Relaxed structures: Zn0.3125Cd0.6875Te/MgTe on Zn0.1875Cd0.8125Te(001)

Each layer is strained to the substrate's lattice, and an alloy is one quasirandom cell.

Bulk Zn0.3125Cd0.6875Te, strained in its (001) plane (11 Cd, 16 Te and 5 Zn atoms), relaxed in r2SCAN+rVV10:
32
Lattice="9.1146 0 0 0 9.1146 0 0 0 12.6342" pbc="T T T"
Zn 4.562 0.043 0.789
Zn 9.11 0.037 0.79
Cd 4.568 4.522 0.788
Zn 9.107 4.519 0.79
Te 2.28 0.005 2.185
Te 6.837 0.111 2.242
Te 6.94 4.448 2.331
Te 2.175 4.56 2.272
Zn 6.861 2.255 3.836
Cd 6.852 6.861 3.845
Cd 2.27 2.256 3.868
Cd 2.264 6.866 3.864
Te 4.672 2.281 5.365
Te 9.011 2.268 5.397
Te 0.006 6.838 5.526
Te 4.551 6.834 5.496
Cd 0.011 0.043 7.105
Cd 4.542 0.047 7.095
Cd 0.012 4.508 7.117
Cd 4.544 4.511 7.106
Te 6.839 0.004 8.715
Te 6.833 4.556 8.746
Te 2.268 0.113 8.788
Te 2.279 4.436 8.82
Cd 2.25 6.847 10.349
Zn 2.252 2.255 10.36
Cd 6.858 2.265 10.371
Cd 6.861 6.853 10.363
Te 4.454 2.178 11.854
Te 0.097 2.278 11.943
Te 4.563 6.944 11.971
Te 9.104 6.835 12.059

A superlattice of the two layers (15 Cd, 24 Mg, 48 Te and 9 Zn atoms), relaxed in r2SCAN:
96
Lattice="9.1146 0 0 0 9.1146 0 0 0 38.327" pbc="T T T"
Zn 4.586 0.026 0.704
Zn 9.086 0.023 0.705
Cd 4.589 4.544 0.685
Zn 9.083 4.535 0.71
Te 2.28 0.003 2.085
Te 6.836 0.087 2.2
Te 2.179 4.56 2.167
Te 6.934 4.465 2.282
Cd 2.27 2.256 3.788
Zn 6.86 2.254 3.779
Cd 2.263 6.864 3.788
Cd 6.852 6.857 3.828
Te 4.663 2.278 5.313
Te 9.017 2.265 5.344
Te 0.022 6.835 5.491
Te 4.534 6.832 5.46
Cd 0.014 0.044 7.076
Cd 4.536 0.049 7.063
Cd 0.016 4.499 7.087
Cd 4.537 4.503 7.074
Te 6.837 0.003 8.695
Te 6.831 4.554 8.724
Te 2.268 0.111 8.773
Te 2.279 4.434 8.804
Cd 2.252 6.844 10.344
Zn 2.253 2.254 10.354
Cd 6.859 2.265 10.366
Cd 6.861 6.851 10.358
Te 4.453 2.18 11.862
Te 0.101 2.279 11.947
Te 4.562 6.94 11.984
Te 9.107 6.831 12.069
Zn 0.007 0.038 13.441
Zn 4.557 0.045 13.442
Zn 0.005 4.516 13.452
Cd 4.563 4.518 13.455
Te 2.281 0.012 14.867
Te 6.841 0.122 14.895
Te 6.946 4.441 14.994
Te 2.176 4.552 14.966
Zn 6.865 2.252 16.525
Cd 6.861 6.868 16.489
Cd 2.266 2.25 16.59
Cd 2.261 6.872 16.561
Te 4.685 2.274 18.086
Te 8.998 2.253 18.137
Te 4.58 6.841 18.175
Te 9.097 6.854 18.227
Mg 4.587 0.024 19.748
Mg 4.586 4.534 19.738
Mg 9.09 0.021 19.799
Mg 9.09 4.531 19.758
Te 2.287 4.537 21.336
Te 2.295 0.02 21.354
Te 6.824 0.005 21.415
Te 6.832 4.552 21.396
Mg 2.284 2.283 22.991
Mg 6.833 2.283 23.018
Mg 2.284 6.832 22.954
Mg 6.833 6.832 23.006
Te 0.008 2.28 24.613
Te 4.55 2.281 24.621
Te 0.015 6.836 24.596
Te 4.544 6.835 24.603
Mg 0.004 4.563 26.223
Mg 4.553 4.563 26.226
Mg 0.004 9.111 26.224
Mg 4.553 9.111 26.226
Te 2.279 0.001 27.846
Te 6.836 0 27.84
Te 2.279 4.559 27.841
Te 6.836 4.56 27.835
Mg 2.281 2.283 29.459
Mg 6.832 2.283 29.458
Mg 2.281 6.834 29.458
Mg 6.832 6.834 29.457
Te 0.001 2.292 31.068
Te 4.555 2.285 31.084
Te 0 6.825 31.063
Te 4.555 6.833 31.078
Mg 0.004 4.562 32.702
Mg 4.55 4.562 32.71
Mg 0.004 9.113 32.657
Mg 4.549 9.113 32.693
Te 2.273 4.572 34.342
Te 6.838 4.565 34.318
Te 2.257 9.102 34.296
Te 6.854 9.11 34.271
Mg 2.249 2.26 35.913
Mg 6.861 2.26 35.894
Mg 6.861 6.858 35.917
Mg 2.246 6.858 35.966
Te 4.565 2.169 37.459
Te 4.58 6.952 37.505
Te 9.102 2.28 37.561
Te 9.083 6.837 37.609
